Relaxed structures from a DFT study of an O vacancy holding one H in amorphous In-Ga-Zn oxide (In:Ga:Zn = 1:3:2)

They can include metastable forms and reference structures, such as a clean host or a free molecule. Learned potentials proposed many of the starting structures, and made any amorphous part.

A periodic cell (Ga36HIn12O95Zn24, charge -1), relaxed in HSE06:
168
Lattice="12.9295 0 0 0 12.9295 0 0 0 12.9295" pbc="T T T"
Ga 4.069 6.602 0.097
O 1.764 11.388 0.113
O 6.798 1.882 0.402
Ga 1.167 7.483 0.374
O 2.059 2.008 0.552
Ga 3.857 1.952 0.614
O 5.508 7.597 0.618
O 4.677 10.47 0.745
In 8.386 3.336 0.83
O 4.235 0.156 0.906
O 6.098 5.024 0.9
O 0.635 5.899 1.068
Ga 7.246 6.517 1.102
In 11.518 6.227 1.196
Ga 11.049 9.658 1.305
O 3.345 5.679 1.509
O 7.302 12.133 1.63
O 10.344 12.549 1.618
O 0.256 0.577 1.694
O 1.597 8.669 1.729
Ga 1.336 10.528 1.706
O 8.514 5.066 1.917
Ga 6.896 0.983 2.013
O 9.341 9.976 2.049
O 12.428 10.734 1.986
O 4.362 2.953 2.086
Ga 4.792 4.731 2.136
O 10.774 7.968 2.091
Ga 1.31 1.948 2.246
Zn 1.636 5.084 2.443
Ga 8.935 11.681 2.434
O 8.38 1.956 2.49
O 7.414 7.674 2.525
In 4.939 11.651 2.496
Ga 11.909 12.645 2.635
O 2.661 11.33 2.778
O 0.745 3.486 2.944
O 11.208 5.205 2.99
Ga 9.094 8.317 3.024
O 5.676 0.63 3.37
Ga 2.266 7.995 3.365
Zn 5.69 7.52 3.537
O 4.014 8.396 3.537
O 2.362 1.228 3.639
Ga 9.327 5.003 3.55
O 5.318 5.54 3.645
O 11.238 1.233 3.72
Zn 4.124 1.945 3.748
Zn 12.004 3.584 3.942
Ga 9.419 1.529 3.994
O 1.668 6.372 3.965
Ga 1.868 12.427 4.029
O 9.089 12.426 4.095
O 9.449 6.765 4.214
O 5.429 10.743 4.262
O 0.027 12.366 4.27
O 9.868 3.455 4.46
Zn 11.456 6.548 4.463
O 1.66 9.334 4.463
O 8.865 9.369 4.585
In 3.643 9.923 5.024
Zn 6.987 9.872 5.077
O 7.87 4.911 5.183
Zn 6.308 1.131 5.289
O 4.998 2.646 5.283
In 5.845 4.487 5.29
O 6.431 7.976 5.33
Ga 12.118 0.753 5.415
O 8.144 1.702 5.388
O 12.492 5.172 5.449
Zn 8.005 6.885 5.545
O 11.6 8.155 5.475
O 2.768 11.872 5.541
O 12.405 2.625 5.718
Ga 1.296 5.814 5.697
Zn 0.347 9.043 5.743
Ga 9.426 11.808 5.828
Ga 9.985 8.887 5.973
Ga 8.541 3.377 6.067
O 10.556 0.285 6.3
O 2.263 4.37 6.264
O 7.703 11.256 6.312
O 0.608 0.557 6.745
O 10.444 10.508 6.665
In 1.291 2.573 6.829
Ga 11.7 4.091 6.832
Zn 5.177 7.573 6.81
O 3.782 8.868 6.773
O 5.095 5.56 6.851
O 1.05 7.241 6.892
Ga 1.528 11.901 6.928
O 8.988 7.734 7.031
O 5.88 0.519 7.126
O 0.525 10.409 7.104
O 9.969 3.232 7.281
O 7.127 3.508 7.406
Zn 3.826 4.081 7.377
O 10.961 5.629 7.57
Zn 3.997 0.52 7.7
Zn 9.961 1.33 7.785
Ga 7.002 12.076 7.756
O 3.051 2.237 7.872
Zn 2.396 8.264 7.938
In 12.045 7.309 7.965
O 0.019 3.607 8.183
O 2.737 12.089 8.298
Zn 6.378 5.162 8.399
O 6.25 7.655 8.409
In 11.78 10.152 8.376
O 8.456 0.033 8.474
Zn 6.443 2.025 8.454
Zn 9.594 4.766 8.554
Ga 8.094 7.639 8.623
O 5.944 11.143 8.946
O 4.775 4.202 9.162
O 8.106 5.84 9.218
O 3.238 7.026 9.36
O 10.716 0.994 9.537
O 4.75 0.967 9.563
Zn 6.145 9.246 9.566
O 2.2 9.442 9.599
Ga 0.379 4.433 9.813
O 8.085 9.018 9.802
O 10.48 10.929 9.802
Ga 2.009 11.281 9.804
O 0.196 11.588 9.788
O 12.785 6.203 9.903
Ga 9.53 12.475 9.911
Ga 3.617 5.384 10.001
In 3.148 2.272 10.102
O 2.205 4.185 10.09
Ga 5.015 12.154 10.14
In 12.655 0.91 10.187
O 7.141 1.963 10.242
O 9.989 4.011 10.292
H 12.641 9.009 10.492
Ga 3.253 8.377 10.625
O 1.692 0.939 10.723
O 10.229 7.406 10.68
Zn 8.745 2.634 10.846
Ga 12.034 7.611 10.938
O 12.643 3.105 10.966
O 3.473 11.583 10.956
O 4.908 9.039 11.059
In 9.059 5.745 11.296
Zn 11.796 11.052 11.314
Ga 6.119 1.42 11.636
O 4.5 5.571 11.582
In 9.028 8.926 11.644
O 8.954 12.693 11.63
O 5.939 12.536 11.677
Ga 11.117 3.595 11.757
O 4.574 2.521 11.891
O 7.759 4.151 11.894
Zn 5.846 4.29 11.999
O 12.102 12.915 11.993
O 2.673 7.612 12.242
O 7.361 9.894 12.469
O 10.68 9.946 12.468
Zn 7.528 11.778 12.545
O 9.942 2.377 12.567
O 8.24 7.113 12.603
O 10.673 5.104 12.654
O 12.394 7.77 12.73
Ga 5.705 9.223 12.75
Zn 0.993 0.358 12.775
Zn 10.387 0.44 12.806
Ga 3.574 11.67 12.8

A periodic cell (Ga36HIn12O95Zn24, charge +1), relaxed in r2SCAN:
168
Lattice="12.9295 0 0 0 12.9295 0 0 0 12.9295" pbc="T T T"
Ga 4.058 6.609 0.077
O 1.74 11.428 0.136
Ga 1.125 7.692 0.289
O 6.786 1.854 0.408
O 2.078 2.015 0.544
Ga 3.876 1.934 0.633
O 5.568 7.534 0.6
O 4.632 10.431 0.79
O 4.252 0.142 0.936
In 8.246 3.386 0.894
O 6.269 4.915 1.004
O 0.473 6.147 1.02
Ga 7.272 6.549 1.088
O 3.33 5.61 1.433
In 11.347 6.123 1.38
Ga 11.027 9.742 1.362
O 10.309 12.587 1.633
O 0.262 0.596 1.71
O 1.544 8.754 1.733
O 7.26 12.143 1.689
O 8.851 5.165 1.802
Ga 1.321 10.61 1.752
O 10.769 7.992 2.024
O 12.401 10.796 2.03
Ga 6.837 1.003 2.055
O 4.411 2.93 2.107
Ga 4.792 4.72 2.122
O 9.313 9.992 2.084
Ga 1.31 1.989 2.235
Zn 1.55 5.184 2.313
O 7.44 7.65 2.546
In 4.945 11.647 2.528
Ga 8.909 11.706 2.47
O 8.305 2.008 2.551
Ga 11.893 12.687 2.655
O 0.687 3.565 2.804
O 2.66 11.385 2.827
Ga 9.109 8.325 3.053
O 11.261 5.156 3.15
Ga 2.227 8.025 3.347
O 5.632 0.645 3.427
Zn 5.664 7.565 3.515
O 3.987 8.431 3.485
Ga 9.338 4.983 3.599
O 5.271 5.595 3.616
O 2.302 1.32 3.714
O 11.225 1.26 3.734
Zn 4.093 1.973 3.799
Zn 12.029 3.474 3.944
O 1.639 6.382 3.925
Ga 9.394 1.512 4.018
O 9.105 12.419 4.137
Ga 1.86 12.487 4.075
O 9.496 6.771 4.23
O 5.451 10.736 4.296
O 0.017 12.376 4.297
O 9.85 3.425 4.5
O 1.629 9.362 4.46
O 8.899 9.364 4.624
Zn 11.463 6.482 4.664
In 3.627 9.949 5.014
O 7.87 4.902 5.136
Zn 6.991 9.855 5.099
In 5.824 4.518 5.236
Zn 6.286 1.128 5.309
O 4.977 2.669 5.344
O 6.423 7.96 5.316
O 8.131 1.661 5.428
Ga 12.11 0.722 5.457
O 12.561 5.132 5.529
Zn 7.992 6.879 5.509
O 2.773 11.909 5.58
O 12.438 2.589 5.695
Ga 1.366 5.789 5.678
O 11.618 8.094 5.683
Zn 0.375 9.021 5.774
Ga 9.437 11.782 5.874
Ga 9.983 8.879 6.037
Ga 8.548 3.352 6.064
O 2.325 4.334 6.241
O 10.553 0.264 6.35
O 7.726 11.194 6.351
O 0.575 0.511 6.814
In 1.358 2.502 6.76
Zn 5.132 7.551 6.781
O 3.764 8.864 6.752
O 10.45 10.484 6.762
Ga 11.75 4.037 6.869
O 5.133 5.547 6.863
O 1.108 7.219 6.901
O 8.983 7.676 7.035
Ga 1.525 11.868 6.965
O 5.881 0.482 7.128
O 0.525 10.367 7.153
O 10.001 3.211 7.284
Zn 3.892 3.98 7.338
O 7.192 3.46 7.435
O 11.022 5.598 7.63
Zn 4.009 0.441 7.702
Zn 9.922 1.317 7.813
Ga 7.001 12.042 7.766
O 3.092 2.171 7.855
In 12.171 7.271 8.005
Zn 2.42 8.28 7.961
O 0.056 3.43 8.185
O 2.728 12.051 8.345
Zn 6.378 5.039 8.372
O 6.169 7.743 8.391
O 8.433 0.029 8.503
Zn 6.502 1.948 8.457
Zn 9.579 4.732 8.503
Ga 7.974 7.631 8.54
In 11.799 10.199 8.476
O 5.971 11.109 8.979
O 8.064 5.824 9.15
O 4.797 4.141 9.156
O 3.239 7.004 9.378
O 4.794 0.916 9.581
O 10.643 1.046 9.604
Zn 6.154 9.254 9.614
O 2.161 9.422 9.624
Ga 0.478 4.247 9.775
H 10.393 7.849 9.771
O 12.853 5.996 9.865
O 8.115 8.872 9.871
O 10.405 10.922 9.911
Ga 1.985 11.27 9.858
O 0.141 11.521 9.861
Ga 3.661 5.354 9.985
Ga 9.481 12.502 9.978
In 3.182 2.197 10.095
O 2.274 4.113 10.124
In 12.627 0.919 10.178
Ga 5.015 12.1 10.171
O 7.175 1.954 10.252
O 9.932 4.079 10.317
O 10.309 7.388 10.625
Ga 3.256 8.376 10.631
O 1.681 0.871 10.71
Zn 8.792 2.562 10.895
O 12.638 3.051 10.99
O 3.468 11.545 10.991
O 4.92 9.034 11.084
In 8.814 5.729 11.17
Ga 12.008 6.776 11.261
Zn 11.756 11.12 11.414
Ga 6.127 1.386 11.62
O 4.546 5.565 11.583
Ga 11.127 3.674 11.713
In 9.008 9.018 11.726
O 5.936 12.501 11.71
O 8.925 12.812 11.706
O 4.589 2.502 11.9
O 7.708 4.119 11.884
O 12.073 0.046 12.027
Zn 5.793 4.219 12.043
O 12.713 8.168 12.117
O 11.073 5.462 12.329
O 2.729 7.67 12.282
O 7.334 9.929 12.53
O 10.665 9.975 12.52
O 8.347 7.115 12.596
Zn 7.527 11.826 12.617
O 9.979 2.555 12.654
Zn 0.992 0.39 12.774
Ga 5.675 9.225 12.784
Ga 3.561 11.663 12.834
Zn 10.389 0.563 12.865

A periodic cell (Ga36HIn12O95Zn24, charge +1), relaxed in HSE06:
168
Lattice="12.9295 0 0 0 12.9295 0 0 0 12.9295" pbc="T T T"
Ga 4.069 6.606 0.084
O 1.748 11.431 0.143
Ga 1.151 7.7 0.284
O 6.779 1.852 0.411
Ga 3.87 1.925 0.633
O 2.077 2.005 0.552
O 5.569 7.536 0.602
O 4.641 10.439 0.79
O 4.251 0.136 0.93
In 8.239 3.368 0.897
O 6.23 4.923 0.99
O 0.517 6.16 1.032
Ga 7.273 6.521 1.105
O 3.336 5.614 1.438
In 11.419 6.155 1.386
Ga 11.028 9.746 1.357
O 10.316 12.585 1.636
O 0.244 0.615 1.708
O 1.548 8.758 1.733
Ga 1.319 10.61 1.75
O 7.282 12.14 1.679
O 8.763 5.137 1.825
Ga 6.84 0.984 2.048
O 10.762 7.992 2.007
O 12.403 10.795 2.02
O 4.397 2.93 2.099
Ga 4.785 4.715 2.123
O 9.328 9.997 2.097
Ga 1.309 1.988 2.237
Zn 1.569 5.179 2.327
O 8.307 1.99 2.54
O 7.44 7.655 2.536
In 4.918 11.645 2.531
Ga 8.919 11.709 2.471
Ga 11.894 12.694 2.654
O 0.691 3.562 2.806
O 2.65 11.39 2.821
Ga 9.104 8.325 3.047
O 11.236 5.159 3.117
Ga 2.221 8.028 3.35
O 5.635 0.629 3.414
Zn 5.658 7.561 3.514
O 3.976 8.426 3.491
Ga 9.324 4.984 3.586
O 5.28 5.584 3.61
O 2.31 1.308 3.698
O 11.22 1.264 3.737
Zn 4.103 1.964 3.785
Zn 12.026 3.49 3.941
O 1.642 6.386 3.934
Ga 9.393 1.517 4.011
O 9.111 12.419 4.136
Ga 1.858 12.485 4.075
O 9.488 6.765 4.216
O 5.429 10.727 4.284
O 0.015 12.387 4.284
O 9.84 3.435 4.486
O 1.628 9.356 4.465
O 8.891 9.35 4.623
Zn 11.44 6.484 4.661
In 3.62 9.934 5.017
Zn 6.986 9.867 5.097
In 5.828 4.523 5.227
O 7.864 4.904 5.15
Zn 6.295 1.137 5.31
O 5 2.678 5.314
O 6.424 7.965 5.306
Ga 12.114 0.735 5.447
O 8.141 1.67 5.42
O 12.544 5.137 5.512
Zn 7.997 6.89 5.504
O 2.763 11.887 5.571
O 12.44 2.599 5.697
Ga 1.347 5.794 5.679
O 11.611 8.105 5.663
Zn 0.36 9.041 5.773
Ga 9.443 11.789 5.871
Ga 9.982 8.883 6.034
Ga 8.554 3.357 6.06
O 2.305 4.342 6.247
O 10.567 0.261 6.345
O 7.73 11.21 6.349
O 3.755 8.841 6.737
O 0.6 0.526 6.777
In 1.35 2.515 6.771
Zn 5.154 7.557 6.781
O 10.443 10.485 6.756
Ga 11.752 4.049 6.866
O 5.147 5.541 6.852
O 1.091 7.213 6.909
O 8.984 7.684 7.035
Ga 1.525 11.877 6.958
O 5.885 0.484 7.135
O 0.504 10.393 7.145
O 10.008 3.226 7.276
Zn 3.874 4.007 7.345
O 7.217 3.448 7.447
O 11.039 5.607 7.641
Zn 4.009 0.457 7.715
Zn 9.949 1.324 7.803
Ga 7.008 12.047 7.768
O 3.082 2.183 7.856
In 12.173 7.278 8.02
Zn 2.431 8.25 7.962
O 0.06 3.452 8.177
O 2.722 12.053 8.339
Zn 6.381 5.014 8.362
O 6.191 7.784 8.382
O 8.433 0.046 8.505
Zn 6.539 1.93 8.458
Zn 9.599 4.738 8.515
Ga 7.984 7.634 8.542
In 11.797 10.199 8.465
O 5.987 11.124 8.991
O 8.062 5.828 9.147
O 4.783 4.159 9.151
O 3.245 6.995 9.39
O 4.775 0.914 9.591
O 10.673 1.032 9.584
Zn 6.185 9.268 9.631
O 2.183 9.408 9.62
Ga 0.473 4.244 9.78
H 10.374 7.839 9.81
Ga 1.991 11.247 9.843
O 12.854 5.993 9.874
O 8.142 8.846 9.896
O 10.425 10.94 9.881
O 0.156 11.507 9.864
Ga 3.651 5.347 10.002
Ga 9.494 12.51 9.966
In 3.17 2.194 10.09
O 2.268 4.104 10.128
In 12.627 0.906 10.198
Ga 5.009 12.103 10.173
O 7.165 1.958 10.268
O 9.917 4.102 10.343
O 10.308 7.36 10.649
Ga 3.277 8.371 10.63
O 1.668 0.9 10.707
Zn 8.77 2.587 10.922
O 12.611 3.055 10.978
O 3.463 11.544 10.987
O 4.932 9.036 11.088
In 8.776 5.73 11.162
Ga 12.009 6.762 11.269
Zn 11.747 11.106 11.4
Ga 6.115 1.382 11.624
O 4.536 5.56 11.591
Ga 11.12 3.687 11.728
O 5.935 12.502 11.705
O 8.937 12.798 11.691
In 8.995 8.983 11.764
O 4.58 2.491 11.903
O 7.697 4.124 11.902
O 12.069 0.032 12.026
Zn 5.774 4.206 12.059
O 12.72 8.143 12.131
O 2.75 7.676 12.284
O 11.112 5.456 12.365
O 7.332 9.921 12.527
O 10.654 9.951 12.514
O 8.333 7.091 12.601
Zn 7.528 11.82 12.606
O 9.97 2.561 12.657
Zn 0.986 0.384 12.784
Ga 5.676 9.221 12.793
Ga 3.563 11.658 12.83
Zn 10.386 0.557 12.862

A periodic cell (Ga36HIn12O95Zn24, charge +1), relaxed in r2SCAN:
168
Lattice="12.9295 0 0 0 12.9295 0 0 0 12.9295" pbc="T T T"
Ga 4.072 6.614 0.092
O 1.747 11.434 0.146
Ga 1.111 7.712 0.236
O 6.788 1.88 0.412
O 2.048 1.934 0.524
Ga 3.86 1.925 0.597
O 5.569 7.562 0.58
O 4.677 10.437 0.767
O 4.269 0.145 0.93
In 8.272 3.397 0.882
O 6.252 4.93 0.993
O 0.458 6.205 1.021
Ga 7.264 6.566 1.076
Ga 11.01 9.765 1.348
O 3.324 5.619 1.433
In 11.329 6.128 1.386
O 10.318 12.581 1.645
O 1.537 8.754 1.71
O 7.262 12.142 1.678
O 0.247 0.603 1.809
O 8.854 5.166 1.809
Ga 1.316 10.601 1.767
Ga 6.853 1.004 2.041
O 10.762 8.008 2.002
O 12.399 10.804 2.037
O 4.347 2.932 2.078
Ga 4.783 4.712 2.114
O 9.305 10.003 2.079
Ga 1.328 1.999 2.256
Zn 1.534 5.217 2.297
O 8.322 2.006 2.544
In 4.961 11.645 2.526
Ga 8.904 11.711 2.476
O 7.424 7.65 2.551
Ga 11.874 12.665 2.716
O 0.7 3.58 2.792
O 2.659 11.387 2.821
Ga 9.101 8.327 3.035
O 11.266 5.161 3.152
Ga 2.207 8.026 3.338
O 5.645 0.651 3.412
Zn 5.656 7.555 3.513
O 3.971 8.415 3.497
Ga 9.342 4.986 3.601
O 5.263 5.583 3.61
O 2.31 1.313 3.725
O 11.221 1.234 3.78
Zn 4.102 1.97 3.78
O 1.613 6.388 3.926
Ga 9.399 1.528 4.025
Zn 12.06 3.507 3.975
O 9.098 12.426 4.142
Ga 1.859 12.478 4.084
O 9.491 6.778 4.217
O 5.442 10.727 4.295
O 0.019 12.35 4.342
O 9.861 3.432 4.507
O 1.626 9.353 4.473
O 8.887 9.366 4.609
Zn 11.456 6.484 4.669
In 3.626 9.927 5.028
O 7.879 4.911 5.134
Zn 6.994 9.854 5.086
In 5.839 4.525 5.236
Zn 6.302 1.146 5.288
O 4.985 2.679 5.315
O 6.413 7.962 5.313
O 8.146 1.671 5.439
Ga 12.114 0.707 5.497
O 12.543 5.098 5.505
Zn 7.995 6.889 5.51
O 11.609 8.107 5.646
O 2.781 11.89 5.582
O 12.443 2.573 5.717
Ga 1.332 5.787 5.677
Zn 0.364 9.008 5.791
Ga 9.437 11.786 5.872
Ga 9.978 8.877 6.017
Ga 8.55 3.369 6.073
O 2.292 4.341 6.257
O 7.73 11.189 6.345
O 10.557 0.251 6.394
O 10.449 10.482 6.741
O 0.596 0.495 6.843
In 1.354 2.495 6.786
Zn 5.171 7.564 6.803
O 3.776 8.871 6.802
Ga 11.744 4.032 6.879
O 5.12 5.548 6.861
O 1.057 7.2 6.912
O 8.991 7.675 7.021
Ga 1.538 11.836 6.973
O 5.899 0.487 7.095
O 0.527 10.354 7.168
O 9.992 3.223 7.298
Zn 3.9 3.997 7.293
O 7.164 3.468 7.416
O 11.023 5.607 7.602
Zn 4.036 0.446 7.653
Ga 6.994 12.036 7.748
Zn 9.891 1.332 7.816
O 3.134 2.187 7.807
Zn 2.424 8.159 7.913
In 12.079 7.303 8.089
O 0.034 3.408 8.216
O 2.784 12.039 8.319
Zn 6.544 1.932 8.446
Zn 6.385 5.068 8.376
O 6.221 7.673 8.406
O 8.397 0.051 8.515
Zn 9.603 4.765 8.526
In 11.766 10.206 8.46
Ga 8.061 7.628 8.582
O 5.936 11.109 8.935
O 4.774 4.141 9.16
O 8.072 5.809 9.157
O 3.268 7.048 9.381
O 4.822 0.914 9.545
Zn 6.164 9.25 9.548
O 10.575 1.118 9.641
O 2.046 9.413 9.749
Ga 0.464 4.292 9.775
O 8.101 8.991 9.784
O 12.824 6.025 9.857
O 10.421 10.986 9.9
O 0.136 11.608 9.871
In 3.295 2.299 10.014
Ga 3.664 5.38 9.985
Ga 1.952 11.933 9.956
Ga 9.452 12.533 9.99
O 2.266 4.151 10.111
H 1.187 9.178 10.143
In 12.565 1.034 10.198
Ga 5.046 12.105 10.165
O 7.188 1.992 10.257
O 9.999 4.075 10.318
O 1.716 0.879 10.436
O 10.228 7.366 10.574
Ga 3.31 8.383 10.664
Zn 8.829 2.6 10.857
O 12.68 3.073 11.019
O 4.931 9.119 11.049
O 3.47 11.616 10.997
In 8.907 5.776 11.183
Ga 11.878 6.871 11.19
Zn 11.757 11.166 11.404
Ga 6.162 1.394 11.627
O 4.551 5.578 11.581
In 9.103 8.963 11.591
Ga 11.158 3.698 11.747
O 5.982 12.506 11.691
O 8.938 12.826 11.729
O 4.598 2.504 11.88
O 7.758 4.152 11.879
O 12.861 8.21 11.898
O 12.093 0.107 12.042
Zn 5.844 4.257 12.02
O 2.76 7.686 12.29
O 11.116 5.466 12.354
O 7.411 9.898 12.473
O 10.715 9.973 12.494
O 8.313 7.135 12.604
Zn 7.562 11.784 12.605
O 10.009 2.567 12.673
Ga 5.743 9.238 12.751
Ga 3.577 11.662 12.845
Zn 0.909 0.328 12.925
Zn 10.381 0.589 12.896

A periodic cell (Ga36HIn12O95Zn24, charge +1), relaxed in HSE06:
168
Lattice="12.9295 0 0 0 12.9295 0 0 0 12.9295" pbc="T T T"
Zn 0.893 0.305 0.03
Ga 4.082 6.608 0.096
Ga 1.135 7.711 0.233
O 1.752 11.43 0.156
O 6.782 1.879 0.42
O 2.039 1.917 0.532
Ga 3.847 1.916 0.595
O 5.564 7.565 0.585
O 4.682 10.447 0.767
O 4.265 0.141 0.924
In 8.274 3.375 0.887
O 6.207 4.942 0.981
O 0.496 6.209 1.032
Ga 7.261 6.54 1.092
Ga 11.01 9.766 1.34
O 3.325 5.623 1.435
In 11.396 6.155 1.392
O 1.544 8.751 1.71
O 7.284 12.137 1.67
O 10.325 12.578 1.653
O 0.228 0.62 1.821
O 8.761 5.135 1.835
Ga 1.316 10.591 1.769
Ga 6.859 0.985 2.037
O 10.752 8.005 1.981
O 12.401 10.798 2.028
O 4.323 2.934 2.067
Ga 4.769 4.707 2.115
O 9.322 10.005 2.095
Ga 1.328 1.998 2.262
Zn 1.552 5.209 2.312
O 8.328 1.983 2.533
O 7.422 7.653 2.542
In 4.938 11.642 2.527
Ga 8.913 11.711 2.479
Ga 11.871 12.667 2.725
O 0.703 3.577 2.797
O 2.649 11.391 2.815
Ga 9.094 8.325 3.029
O 11.238 5.16 3.122
Ga 2.204 8.026 3.341
O 5.648 0.635 3.399
Zn 5.65 7.553 3.514
O 3.962 8.411 3.502
Ga 9.325 4.985 3.59
O 5.263 5.574 3.603
O 2.319 1.3 3.712
O 11.217 1.234 3.79
Zn 4.113 1.96 3.763
O 1.616 6.391 3.935
Ga 9.399 1.531 4.02
Zn 12.055 3.52 3.972
O 9.106 12.422 4.144
Ga 1.855 12.475 4.083
O 9.482 6.77 4.204
O 5.422 10.717 4.282
O 0.016 12.356 4.336
O 9.849 3.439 4.493
O 1.624 9.349 4.472
O 8.876 9.349 4.607
Zn 11.432 6.488 4.665
In 3.62 9.912 5.029
Zn 6.987 9.862 5.087
In 5.842 4.533 5.222
O 7.872 4.911 5.153
Zn 6.311 1.154 5.289
O 5.013 2.688 5.28
O 6.412 7.963 5.306
O 8.156 1.677 5.432
Ga 12.119 0.719 5.491
O 12.525 5.109 5.491
Zn 7.999 6.9 5.508
O 11.601 8.125 5.611
O 2.771 11.868 5.57
O 12.446 2.586 5.72
Ga 1.314 5.796 5.679
Zn 0.345 9.035 5.782
Ga 9.443 11.793 5.872
Ga 9.976 8.879 6.011
Ga 8.556 3.371 6.071
O 2.273 4.354 6.26
O 7.736 11.2 6.345
O 10.572 0.247 6.394
O 10.441 10.481 6.735
O 0.621 0.513 6.807
In 1.348 2.511 6.796
Zn 5.187 7.566 6.808
O 3.764 8.843 6.78
Ga 11.748 4.048 6.877
O 5.143 5.535 6.856
O 1.043 7.198 6.919
O 8.993 7.682 7.023
Ga 1.54 11.847 6.965
O 5.907 0.484 7.097
O 0.504 10.384 7.156
O 10.003 3.241 7.289
Zn 3.884 4.025 7.294
O 7.197 3.446 7.436
O 11.041 5.62 7.618
Zn 4.041 0.465 7.656
Zn 9.923 1.343 7.81
O 3.133 2.204 7.796
Ga 7.003 12.04 7.75
Zn 2.426 8.147 7.917
In 12.092 7.308 8.104
O 0.043 3.439 8.206
O 2.784 12.052 8.307
Zn 6.395 5.028 8.37
O 6.237 7.718 8.398
In 11.763 10.207 8.441
O 8.395 0.07 8.518
Zn 6.587 1.905 8.453
Zn 9.622 4.775 8.539
Ga 8.064 7.633 8.583
O 5.953 11.125 8.948
O 4.759 4.147 9.159
O 8.07 5.814 9.156
O 3.285 7.034 9.382
O 4.809 0.914 9.546
O 10.604 1.111 9.626
Zn 6.191 9.267 9.571
O 2.063 9.374 9.723
Ga 0.462 4.295 9.78
O 8.123 8.971 9.81
O 12.821 6.025 9.871
O 10.45 11.013 9.863
O 0.16 11.608 9.882
Ga 1.958 11.978 9.944
In 3.3 2.311 9.995
Ga 3.659 5.374 10
Ga 9.469 12.545 9.976
O 2.263 4.147 10.117
H 1.202 9.17 10.116
In 12.566 1.033 10.227
Ga 5.042 12.113 10.166
O 7.178 1.993 10.279
O 9.982 4.09 10.342
O 1.712 0.912 10.391
O 10.218 7.341 10.615
Ga 3.325 8.37 10.658
Zn 8.807 2.621 10.888
O 12.657 3.079 11.008
O 3.462 11.633 10.994
O 4.933 9.122 11.055
In 8.877 5.774 11.182
Ga 11.872 6.855 11.208
Zn 11.754 11.154 11.388
Ga 6.152 1.391 11.64
O 4.546 5.572 11.586
In 9.09 8.928 11.627
O 5.98 12.508 11.687
O 8.952 12.809 11.715
Ga 11.149 3.706 11.758
O 4.589 2.491 11.882
O 7.751 4.154 11.903
O 12.847 8.185 11.932
O 12.094 0.098 12.046
Zn 5.829 4.243 12.039
O 2.773 7.681 12.284
O 11.143 5.456 12.389
O 7.407 9.888 12.474
O 10.699 9.965 12.488
O 8.292 7.111 12.608
Zn 7.563 11.775 12.592
O 10.005 2.567 12.677
Ga 5.74 9.235 12.759
Ga 3.576 11.659 12.842
Zn 10.378 0.578 12.897
